Relaxed structures: Au3Ag on amorphous HfO2

The learned potential PET-MAD made the oxide and the electrode by melting and quenching. DFT then relaxed the atoms toward forces of 0.1 eV/Å.

A periodic stack of oxide and electrode (Ag18Au53Hf42O84), relaxed in r2SCAN:
197
Lattice="10.5 0 0 0 10.5 0 0 0 27.5216" pbc="T T T"
Hf 3.684 5.447 0.138
O 8.639 2.789 0.231
Hf 5.185 10.358 0.373
O 0.994 1.878 0.861
O 6.749 8.928 0.869
Hf 6.687 6.792 0.987
O 10.467 7.511 1.145
O 8.771 0.453 1.523
O 5.308 5.439 1.55
O 3.179 3.979 1.612
O 0.397 4.378 1.555
O 2.888 6.564 1.679
O 1.634 9.627 1.772
O 4.388 9.208 1.855
Hf 10.155 9.405 1.92
O 5.792 0.871 2.126
O 8.348 6.227 2.181
Hf 1.701 2.944 2.46
Hf 10.304 5.993 2.512
Hf 2.856 8.373 2.779
O 6.324 7.408 2.925
Hf 6.553 9.402 2.956
Hf 4.045 5.154 3.102
Hf 8.814 1.661 3.165
O 8.662 8.665 3.184
O 2.698 1.449 3.46
O 0.981 7.332 3.585
O 10.273 0.114 3.653
Hf 4.704 1.464 3.693
O 0.045 2.717 3.655
O 5.093 3.486 3.679
O 2.277 4.395 4.018
O 7.633 0.398 4.101
O 7.788 3.132 4.088
O 3.953 6.961 4.083
Hf 7.893 6.861 4.217
O 9.433 5.382 4.268
O 5.034 10.056 4.291
O 2.238 9.338 4.597
Hf 1.236 0.746 5.024
O 7.032 8.634 5.083
O 6.394 5.828 5.178
Hf 8.944 9.717 5.274
Hf 9.47 3.627 5.427
Hf 6.224 3.684 5.458
O 9.493 7.73 5.491
Hf 1.066 7.892 5.513
O 5.513 1.71 5.627
O 9.816 1.565 5.704
O 2.24 2.211 6.033
Hf 2.316 4.23 6.025
O 4.362 4.601 6.037
Hf 4.562 6.746 5.988
Hf 5.917 10.077 6.143
O 2.465 6.568 6.242
O 0.389 9.759 6.187
O 0.422 4.484 6.441
O 7.872 3.794 6.607
O 4.775 8.567 6.716
O 7.811 10.323 6.819
Ag 9.75 1.082 7.977
Ag 3.443 2.096 8.142
Ag 8.065 6.566 8.647
Au 5.331 5.861 8.715
Ag 8.493 3.656 8.812
Au 0.185 5.654 8.836
Au 8.072 9.399 8.905
Au 2.818 4.956 9.005
Ag 3.086 7.839 8.981
Au 5.511 0.297 9.134
Au 1.88 0.129 9.244
Au 0.201 8.388 9.156
Au 5.723 3.137 9.347
Au 0.809 2.854 9.369
Ag 5.89 8.059 10.232
Au 10.024 0.453 10.588
Au 3.237 2.982 10.792
Au 6.946 5.318 10.926
Au 3.702 9.644 11.009
Au 1.543 6.669 11.06
Au 8.745 7.754 11.134
Au 9.767 4.531 11.187
Ag 7.853 2.549 11.264
Au 7.42 10.263 11.382
Au 5.304 1.495 11.771
Au 0.914 2.37 12.329
Au 3.372 5.162 12.699
Au 5.713 6.937 13.054
Au 3.001 7.843 13.111
Au 5.918 4.036 13.167
Au 0.151 7.928 13.227
Au 2.32 0.03 13.25
Au 10.034 0.143 13.334
Au 0.677 5.22 13.405
Ag 8.325 5.911 13.376
Ag 5.189 9.751 13.421
Au 3.455 2.544 13.518
Au 7.324 1.178 13.744
Au 9.197 3.248 13.717
Au 7.978 8.724 13.705
Ag 0.985 1.373 15.525
Ag 2.38 6.136 15.517
Au 5.775 2.567 15.639
Ag 5.156 5.358 15.574
Au 4.462 8.132 15.611
Ag 1.721 8.969 15.708
Ag 3.729 0.515 15.77
Au 7.918 4.627 15.9
Au 10.192 6.915 15.887
Au 7.27 7.324 15.928
Au 3.032 3.387 16.009
Ag 0.271 4.114 15.994
Au 9.529 9.716 16.008
Au 6.583 10.169 15.952
Au 8.714 1.931 16.134
Au 4.043 6.564 18.003
Au 5.362 1.072 18.136
Au 3.239 9.548 18.208
Au 4.808 3.875 18.306
Au 6.082 8.708 18.343
Au 1.955 4.616 18.387
Au 9.667 5.297 18.425
Au 6.847 5.955 18.386
Au 8.952 8.041 18.358
Ag 8.167 0.34 18.471
Au 2.537 1.804 18.452
Au 7.564 3.21 18.49
Ag 1.281 7.415 18.49
Au 10.338 2.512 18.62
Au 0.477 10.218 18.593
Ag 3.591 7.92 20.301
O 5.62 1.447 20.692
Hf 4.195 2.742 20.834
O 8.3 10.256 20.824
O 0.049 4.986 21.223
O 5.643 8.83 21.211
O 2.852 4.266 21.373
O 7.529 6.377 21.399
Hf 1.052 3.335 21.494
O 4.763 6.423 21.5
Hf 6.524 0.008 21.664
Hf 10.071 10.286 21.658
O 2.787 1.706 21.784
O 10.276 1.776 21.894
O 1.536 9.668 22.069
O 5.265 3.764 22.277
Hf 9.139 5.817 22.31
O 9.837 8.155 22.385
Hf 6.228 7.406 22.488
Hf 3.894 5.324 22.829
O 8.594 3.892 22.964
O 7.307 1.373 23.058
Hf 2.983 0.211 23.22
O 4.924 0.258 23.235
Hf 1.246 7.943 23.198
O 2.144 6.162 23.294
O 7.042 9.237 23.429
Hf 6.752 3.225 23.464
O 0.918 3.351 23.509
O 9.654 0.067 23.617
O 7.891 6.811 23.936
O 3.004 8.772 23.916
Hf 9.708 2.176 23.986
O 10.311 6.083 24.042
O 4.913 6.796 24.073
Hf 8.863 8.663 24.382
O 3.345 4.113 24.452
Hf 6.422 0.371 24.816
O 5.475 2.279 24.927
Hf 1.354 4.909 24.86
O 0.452 8.571 24.859
O 2.499 1.036 24.995
O 6.992 4.469 25.018
O 8.004 2.048 25.264
O 9.848 3.87 25.359
Hf 8.693 5.686 25.53
Hf 3.984 7.927 25.548
O 8.024 9.94 25.701
Hf 3.659 2.644 25.804
O 5.12 9.611 25.906
O 0 1.51 26.029
O 2.502 6.448 26.1
O 9.057 7.572 26.156
O 2.013 3.711 26.54
Hf 6.851 3.349 26.682
O 0.154 5.628 26.651
O 2.365 8.962 26.682
Hf 0.606 7.672 26.753
Hf 1.663 0.347 26.97
Hf 8.764 0.771 27.008
O 6.577 1.148 27.042
O 4.866 3.808 26.987
O 4.995 6.928 27.047
Hf 0.047 3.454 27.272
O 7.577 5.299 27.253
O 3.563 1.086 27.377
O 10.336 9.783 27.359

A periodic stack of oxide and electrode (Ag18Au53Hf42O84), relaxed in r2SCAN:
197
Lattice="10.5 0 0 0 10.5 0 0 0 27.1989" pbc="T T T"
Hf 5.135 2.115 0.002
O 4.296 0.176 0.054
O 9.069 7.041 0.233
O 6.514 7.718 0.158
Hf 7.283 9.58 0.365
O 6.78 0.961 0.796
Hf 2.199 6.5 0.782
O 0.751 4.798 0.862
O 3.486 8.224 1.023
O 8.959 9.38 1.522
O 2.049 10.428 1.538
Hf 5.097 7.216 1.634
O 3.71 2.009 1.663
O 9.153 2.215 1.727
O 6.506 5.726 1.729
Hf 0.096 0.373 1.789
O 5.825 3.113 1.795
O 3.691 5.598 1.858
O 1.005 7.462 1.987
O 5.881 9.162 2.095
Hf 4.041 10.497 2.107
Hf 9.575 7.439 2.284
Hf 10.353 3.833 2.431
O 9 5.421 2.453
Hf 7.287 1.942 2.579
Hf 3.936 3.697 2.737
O 0.75 1.947 2.972
O 1.895 4.212 3.34
O 0.092 9.762 3.525
Hf 7.075 5.506 3.635
O 5.426 0.629 3.675
O 8.013 7.593 3.684
O 3.265 9.552 3.702
O 8.05 0.412 3.784
O 7.769 3.478 3.814
O 5.511 7.147 3.883
O 5.259 4.4 4.11
Hf 6.692 9.31 4.072
O 0.051 7.055 4.202
O 3.53 2.427 4.408
O 10.31 4.046 4.551
Hf 1.639 8.731 4.608
O 2.667 6.902 4.684
Hf 1.435 2.438 4.812
Hf 1.303 5.451 5.06
Hf 9.578 10.482 5.155
O 1.804 0.541 5.308
Hf 3.963 0.314 5.394
O 8.111 5.582 5.408
O 5.414 9.271 5.568
O 9.795 1.885 5.736
Hf 9.189 7.326 5.727
Hf 4.393 7.369 5.651
O 8.114 9.177 5.67
Hf 8.507 3.576 5.769
Hf 4.635 3.608 5.926
O 0.111 8.942 5.992
O 2.185 3.917 6.096
O 3.02 8.911 6.188
O 6.611 3.239 6.269
O 4.513 5.567 6.454
O 0.188 6.145 6.52
O 4.435 1.689 6.716
Ag 6.731 2.048 8.314
Ag 9.514 1.408 8.407
Ag 1.268 3.449 8.39
Au 8.909 4.213 8.437
Au 8.131 6.965 8.41
Au 5.385 7.696 8.423
Ag 7.465 9.712 8.354
Au 1.745 0.681 8.54
Au 2.651 8.442 8.488
Au 10.249 9.11 8.612
Ag 0.516 6.331 8.669
Ag 5.04 1.583 10.592
Au 4.383 4.351 10.616
Au 7.785 0.859 10.727
Au 7.105 3.679 10.684
Au 3.636 7.142 10.741
Au 2.336 2.313 10.753
Au 9.978 2.998 10.849
Au 1.64 5.033 10.841
Au 6.404 6.412 10.781
Au 5.728 9.307 10.773
Au 2.98 10.015 10.836
Ag 9.242 5.757 10.94
Au 8.494 8.545 10.948
Au 0.093 0.183 10.953
Au 0.816 7.824 10.988
Au 6.588 1.918 13.2
Au 3.818 2.624 13.186
Ag 5.892 4.719 13.225
Au 1.654 0.521 13.334
Au 9.35 1.266 13.303
Ag 1.043 3.331 13.3
Au 8.693 4.034 13.273
Au 3.11 5.393 13.256
Au 7.989 6.848 13.347
Au 5.162 7.532 13.261
Ag 2.398 8.201 13.311
Au 7.233 9.652 13.322
Au 4.471 10.325 13.267
Au 0.335 6.153 13.375
Ag 10.059 8.954 13.366
Au 5.314 3.06 15.648
Ag 6.014 0.284 15.69
Au 3.215 0.941 15.692
Ag 0.424 1.644 15.738
Au 8.112 2.371 15.657
Au 10.261 4.48 15.675
Au 7.439 5.188 15.661
Au 4.649 5.85 15.669
Ag 6.746 7.979 15.746
Au 3.919 8.645 15.703
Au 1.155 9.336 15.72
Ag 8.84 10.053 15.741
Ag 2.547 3.744 15.794
Au 1.875 6.56 15.782
Ag 9.571 7.266 15.815
Au 7.578 0.729 18.116
Au 9.705 2.892 18.126
Au 5.496 9.103 18.147
Au 4.702 1.374 18.173
Au 1.95 2.136 18.168
Au 6.936 3.538 18.186
Au 6.239 6.297 18.184
Au 8.334 8.43 18.232
Ag 2.695 9.751 18.233
Au 10.381 10.489 18.22
Au 4.123 4.173 18.254
Au 1.318 4.956 18.264
Au 9.021 5.661 18.302
Au 3.457 6.96 18.272
Au 0.63 7.717 18.324
O 1.716 1.775 20.617
O 8.645 1.791 20.734
O 6.827 9.126 20.736
Hf 3.529 0.989 20.898
O 5.521 1.435 21.073
O 4.532 6.903 21.095
O 3.604 9.63 21.238
O 0.136 9.938 21.269
Hf 7.272 0.431 21.418
O 4.789 3.838 21.392
Hf 0.034 1.395 21.51
O 10.114 3.767 21.503
O 2.03 5.151 21.488
O 7.23 5.451 21.527
Hf 8.151 3.737 21.593
Hf 5.227 8.604 21.739
Hf 3.837 5.388 22.104
O 9.467 6.811 22.071
Hf 0.402 5.339 22.536
Hf 10.179 8.641 22.684
O 3.444 1.516 22.858
O 7.257 2.381 22.865
Hf 5.176 2.632 22.879
O 1.352 7.351 22.914
O 8.681 10.452 22.926
O 6.013 10.342 22.988
Hf 7.713 6.426 23.218
O 0.607 1.565 23.409
O 6.023 7.663 23.37
O 8.646 4.57 23.533
O 3.591 3.837 23.714
O 5.928 4.34 23.955
O 1.08 4.235 24.066
O 3.891 6.332 24.081
O 8.697 8.053 24.116
Hf 2.256 2.443 24.372
Hf 7.26 0.258 24.499
O 0.44 9.3 24.497
Hf 2.126 7.189 24.739
Hf 7.528 3.439 24.935
O 0.047 6.392 25.004
O 6.037 1.822 25.146
O 8.656 1.778 25.075
Hf 10.409 0.778 25.24
O 2.181 0.666 25.344
O 7.041 6.291 25.256
Hf 5.393 7.768 25.334
O 3.506 8.601 25.303
Hf 4.456 4.728 25.425
O 6.204 9.546 25.712
Hf 9.813 8.138 25.83
O 0.658 2.591 25.929
Hf 0.339 4.555 26.005
O 8.629 9.901 25.985
O 3.651 3.014 26.124
O 2.299 5.535 26.089
O 8.808 4.402 26.343
O 6.202 3.998 26.53
O 1.357 7.955 26.578
O 4.718 6.314 26.7
Hf 2.459 9.815 26.737
O 0.349 10.387 27.018
Hf 7.437 5.733 27.118

A periodic stack of oxide and electrode (Ag18Au53Hf42O84), relaxed in r2SCAN:
197
Lattice="10.5 0 0 0 10.5 0 0 0 27.2376" pbc="T T T"
O 5.821 0.373 0.081
Hf 2.2 9.527 0.118
O 0.509 0.113 0.213
Hf 0.572 3.699 0.312
O 7.242 2.469 0.709
Hf 5.451 9.015 0.893
O 9.055 5.604 1.1
O 6.508 4.951 1.162
O 1.266 5.519 1.238
O 9.718 2.6 1.276
O 4.318 2.317 1.442
O 3.85 5.643 1.521
Hf 9.594 0.324 1.604
O 6.839 7.484 1.557
O 9.323 8.74 1.698
O 3.41 10.18 1.672
O 1.988 3.153 1.798
O 1.536 8.444 1.773
Hf 6.052 1.331 1.886
Hf 8.126 3.86 1.996
Hf 10.45 7.066 1.976
O 6.852 9.964 2.144
O 4.551 8.002 2.461
Hf 5.593 6.147 2.594
O 0.825 0.569 2.657
Hf 2.892 1.528 2.894
Hf 2.603 4.83 2.994
O 7.605 1.988 3.152
Hf 2.842 8.629 3.337
Hf 7.825 8.666 3.347
O 1.744 6.729 3.445
O 4.857 0.892 3.515
O 9.304 4.326 3.598
O 6.659 4.518 3.555
O 9.146 10.291 3.741
O 9.422 7.085 3.772
O 3.68 3.209 4.019
O 6.823 7.096 4.116
O 4.265 5.716 4.155
O 2.733 10.439 4.281
Hf 0.536 0.165 4.615
O 1.385 2.102 4.561
O 1.403 4.645 4.691
Hf 8.061 5.578 4.848
O 6.814 9.904 4.847
O 1.013 8.696 4.857
Hf 7.801 1.196 4.987
O 4.201 8.447 5.083
Hf 5.596 3.744 5.198
Hf 4.731 0.014 5.331
Hf 10.199 3.449 5.33
Hf 0.839 6.671 5.309
O 9.707 1.426 5.607
O 5.976 1.814 5.667
O 8.016 3.439 5.651
Hf 2.624 3.011 5.998
O 6.328 5.473 6.029
O 9.754 5.514 5.974
Hf 4.467 6.634 6.01
O 2.511 6.601 6.347
O 3.517 1.284 6.367
O 4.105 4.303 6.424
O 0.909 3.351 6.928
Ag 2.153 9.216 7.771
Au 7.686 8.396 7.971
Au 10.003 9.994 8.015
Ag 7.581 3.372 8.06
Au 5.029 8.887 8.103
Au 7.136 0.528 8.184
Au 10.379 7.354 8.383
Ag 4.311 1.104 8.71
Ag 10.453 4.402 8.701
Ag 2.383 6.317 8.777
Au 5.154 6.255 9.045
Au 1.558 1.146 9.136
Au 7.969 5.991 9.121
Ag 2.894 3.628 9.402
Au 9.319 1.636 9.52
Au 5.577 3.684 10.033
Ag 3.18 8.636 10.233
Ag 8.924 8.507 10.537
Au 6.207 1.023 10.742
Au 8.349 3.891 10.801
Au 0.311 6.011 10.874
Au 6.049 8.736 11.011
Au 0.709 3.195 11.165
Ag 3.269 5.989 11.399
Au 3.618 0.507 11.594
Ag 6.28 5.982 11.706
Au 0.88 0.438 11.752
Au 8.653 0.412 12.038
Au 3.563 3.27 12.102
Au 1.114 8.275 12.197
Au 6.313 3.105 12.691
Ag 3.801 8.403 12.893
Au 8.902 5.7 12.989
Au 9.092 2.914 13.245
Au 9.077 8.416 13.235
Au 6.128 0.301 13.421
Au 1.139 5.734 13.515
Au 1.31 2.928 13.837
Au 6.375 8.044 13.812
Au 3.846 5.809 14.17
Au 3.563 0.37 14.429
Au 6.532 5.327 14.472
Au 0.797 0.201 14.552
Au 4.271 3.085 14.759
Ag 8.491 0.126 14.925
Au 7.094 2.697 15.318
Au 0.683 8.059 15.278
Au 3.421 8.36 15.594
Ag 9.335 5.197 15.722
Au 9.852 2.346 15.892
Au 8.468 7.956 15.851
Au 1.687 4.782 16.023
Ag 5.795 10.178 16.191
Au 2.204 1.991 16.311
Au 5.794 7.238 16.458
Au 5.269 2.209 17.314
Au 3.27 6.342 17.631
Au 8.168 0.858 17.849
Au 5.625 4.873 17.833
Au 1.834 8.797 17.884
Au 8.061 3.585 17.961
Ag 0.453 6.28 18.149
Au 8.122 6.278 18.108
Au 0.427 0.759 18.226
Au 0.312 3.542 18.282
Au 9.722 8.789 18.292
Ag 3.087 3.651 18.436
Au 7.101 8.852 18.393
Au 3.221 0.668 18.489
Ag 4.431 8.657 18.683
Ag 5.851 0.569 19.453
O 3.673 3.894 20.652
O 0.481 6.237 20.65
O 3.601 7.492 20.731
O 6.065 5.763 21.112
O 0.312 9.681 21.08
O 0.946 2.527 21.179
O 8.838 4.117 21.219
O 5.909 2.232 21.329
Hf 0.303 4.375 21.446
Hf 3.941 5.672 21.557
Hf 0.016 7.821 21.685
O 8.528 7.844 21.661
Hf 7.003 4.029 21.803
Hf 0.029 0.909 21.903
O 5.813 9.42 21.906
O 3.021 0.456 22.06
O 8.581 0.931 22.119
Hf 3.923 2.458 22.067
Hf 6.717 7.481 22.149
Hf 3.678 8.957 22.098
O 2.183 5.125 22.543
Hf 6.669 0.805 22.738
O 1.796 8.334 22.855
O 4.877 4.249 22.964
O 4.65 7.081 23.026
O 7.42 5.462 23.342
O 10.47 4.157 23.46
O 4.843 1.307 23.553
O 7.09 2.851 23.617
O 10.237 6.852 23.578
O 0.813 0.97 23.741
O 2.805 2.751 23.909
O 6.782 8.066 24.076
O 3.99 9.333 24.132
Hf 2.924 0.626 24.257
Hf 1.815 4.457 24.409
O 7.139 0.176 24.626
Hf 9.185 5.358 24.589
Hf 6.033 4.319 24.657
Hf 1.026 7.962 24.71
O 9.855 9.371 24.715
Hf 4.911 7.736 24.95
O 2.614 6.489 24.986
O 1.744 9.755 25.333
Hf 8.049 9.014 25.422
O 9.077 2.21 25.546
Hf 10.413 0.791 25.583
O 5.451 5.931 25.803
O 8.723 7.049 25.817
O 5.4 2.864 25.908
O 7.735 4.602 25.855
O 0.272 4.936 25.859
Hf 7.246 1.655 26.082
O 3.369 0.734 26.288
O 1.298 2.352 26.273
O 2.813 4.38 26.399
O 6.401 8.243 26.505
O 8.546 0.052 26.846
O 1.176 7.667 26.765
Hf 3.648 2.57 26.854
O 3.846 8.129 26.906
Hf 2.697 6.294 27.106
Hf 7.299 6.259 27.084

A periodic stack of oxide and electrode (Ag18Au53Hf42O84), relaxed in r2SCAN:
197
Lattice="10.5 0 0 0 10.5 0 0 0 27.2235" pbc="T T T"
O 8.865 7.881 0.128
O 9.368 10.37 0.157
O 4.581 0.111 0.344
Hf 5.329 4.097 0.26
Hf 2.936 6.752 0.295
Hf 2.965 1.601 0.492
O 1.034 0.986 0.801
Hf 7.153 6.802 0.763
O 8.785 2.443 1.14
O 8.86 5.547 1.063
O 7.008 9.862 1.144
O 1.177 6.09 1.352
O 2.945 8.524 1.468
O 3.765 5.306 1.576
Hf 6.941 1.471 1.661
O 5.091 2.548 1.703
O 5.415 7.419 1.772
O 6.51 5.007 1.856
O 0.491 9.091 1.863
Hf 4.854 9.416 1.916
O 2.594 3.04 1.99
Hf 8.999 9.227 2.063
O 3.148 0.552 2.443
Hf 8.677 4.095 2.373
O 7.912 7.585 2.606
Hf 1.827 4.822 2.743
O 0.085 3.532 2.826
O 8.479 0.388 2.978
O 5.653 0.517 3.124
O 7.328 2.791 3.143
Hf 5.066 5.651 3.168
Hf 1.951 9.589 3.203
Hf 3.97 2.294 3.403
O 4.08 9.092 3.835
O 3.17 5.923 4.029
O 0.876 0.555 4.144
O 8.299 5.087 4.2
O 9.521 8.766 4.234
O 5.255 3.881 4.259
O 0.653 5.444 4.365
Hf 0.539 2.446 4.484
O 2.418 3.405 4.451
O 5.704 6.888 4.634
Hf 7.676 7.46 4.558
Hf 8.641 0.209 5.011
O 9.107 2.247 4.975
O 1.835 8.428 4.972
O 7.104 9.286 5.04
Hf 7.1 3.194 5.125
Hf 5.335 10.408 5.14
O 3.969 1.328 5.174
Hf 3.81 7.682 5.409
O 6.843 1.269 5.65
Hf 2.098 5.032 5.864
Hf 9.589 5.103 5.88
Hf 0.075 8.27 6.019
O 8.885 7.037 6.079
O 0.509 3.615 6.232
O 4.604 9.105 6.438
O 9.786 10.024 6.506
O 7.949 4.198 6.602
O 3.454 6.221 6.646
O 0.69 6.296 6.679
Ag 3.302 2.254 7.038
Au 1.139 8.681 8.94
Ag 9.56 0.193 8.979
Ag 10.296 3.017 8.994
Au 2.548 3.91 8.977
Au 5.347 4.324 9.016
Ag 8.091 5.017 8.991
Au 6.052 7.155 9.043
Au 1.902 0.977 9.141
Au 0.391 5.878 9.133
Au 8.812 7.904 9.077
Au 3.932 9.35 9.131
Au 4.76 1.534 9.239
Au 7.486 2.164 9.169
Au 3.245 6.663 9.174
Au 6.733 9.882 9.152
Au 9.807 4.652 11.423
Au 9.192 1.81 11.501
Au 6.953 3.916 11.517
Au 2.106 5.354 11.525
Au 4.894 6.094 11.505
Au 7.721 6.771 11.507
Au 0.069 7.495 11.509
Au 1.473 2.51 11.61
Ag 8.432 9.541 11.614
Au 0.834 10.256 11.563
Au 6.35 1.098 11.705
Au 4.193 3.274 11.666
Au 3.573 0.465 11.78
Au 5.666 8.822 11.847
Ag 2.854 8.17 11.857
Au 8.636 3.502 13.817
Au 6.563 5.683 13.783
Au 9.466 6.231 13.832
Au 10.266 9.027 13.824
Au 1.02 4.1 13.897
Au 3.568 5.315 13.927
Ag 7.953 0.774 14.105
Au 0.223 1.355 14.14
Ag 5.792 2.988 14.101
Au 5.233 0.098 14.176
Au 3.043 2.032 14.255
Au 4.625 7.895 14.316
Ag 7.459 8.449 14.394
Ag 2.436 9.751 14.447
Ag 2.538 7.102 15.95
Ag 7.99 5.377 16.155
Au 5.185 5.792 16.168
Au 10.221 7.534 16.157
Ag 2.935 3.977 16.295
Au 9.506 10.294 16.278
Au 4.99 1.723 16.413
Au 8.925 2.492 16.393
Au 0.233 4.747 16.411
Ag 5.394 9.339 16.651
Ag 1.148 1.846 16.891
Au 1.424 9.537 17.249
Au 7.869 8.239 17.385
Ag 7.276 0.606 17.846
Au 6.751 3.375 17.858
Au 3.391 0.594 18.38
Au 1.227 7.048 18.495
Au 3.76 5.816 18.566
Au 9.254 5.892 18.628
Au 6.52 6.057 18.611
Au 3.594 8.462 18.597
Au 4.057 3.157 18.689
Ag 1.36 4.356 18.91
Ag 9.351 3.111 19.166
Au 6.163 8.97 19.345
O 8.67 0.861 19.851
Au 1.363 1.804 19.852
O 10.411 8.458 20.32
Hf 10.124 10.292 20.763
O 5.351 1.603 21.082
Hf 7.27 1.426 21.248
O 7.662 3.327 21.217
O 1.481 5.419 21.267
Hf 10.307 6.694 21.345
O 3.497 7.616 21.378
O 5.551 5.327 21.513
O 5.989 9.242 21.621
O 8.234 7.008 21.681
O 3.143 3.624 21.751
Hf 3.646 5.682 21.755
O 3.012 0.278 21.989
O 8.539 10.083 22.02
Hf 1.093 3.586 22.207
Hf 7.406 5.08 22.225
O 9.626 4.937 22.346
Hf 4.091 9.139 22.416
Hf 4.109 2.025 22.544
O 0.436 0.13 22.621
O 0.512 7.498 22.927
Hf 7.313 8.402 22.869
O 7.366 1.366 23.274
O 10.127 2.567 23.311
O 2.283 2.324 23.718
O 6.781 6.534 23.692
Hf 9.302 0.647 23.762
O 3.53 6.054 23.772
O 1.262 4.681 23.92
O 2.592 8.799 23.941
Hf 1.98 0.268 23.988
O 5.02 3.078 24.021
O 5.377 8.562 24.023
O 4.182 0.446 24.068
O 7.639 4.044 24.065
Hf 9.602 4.294 24.405
Hf 1.598 6.939 24.43
O 8.384 9.289 24.437
Hf 6.675 2.328 24.94
O 9.969 6.252 24.989
Hf 5.362 6.645 25.131
O 0.269 0.207 25.246
Hf 2.763 3.875 25.264
O 8.739 1.809 25.434
Hf 4.566 9.773 25.648
O 6.375 0.326 25.656
O 3.883 7.825 26.101
O 2.595 10.487 26.121
O 4.171 5.251 26.186
O 1.804 5.553 26.164
Hf 7.781 9.536 26.327
O 1.581 2.724 26.383
O 9.92 4.095 26.412
O 1.144 7.829 26.383
O 6.378 8.097 26.4
O 4.049 2.788 26.497
O 6.545 5.557 26.507
Hf 10.114 2.082 26.911
O 6.674 2.714 26.965
Hf 10.297 6.119 26.952
Hf 0.854 9.724 27.04
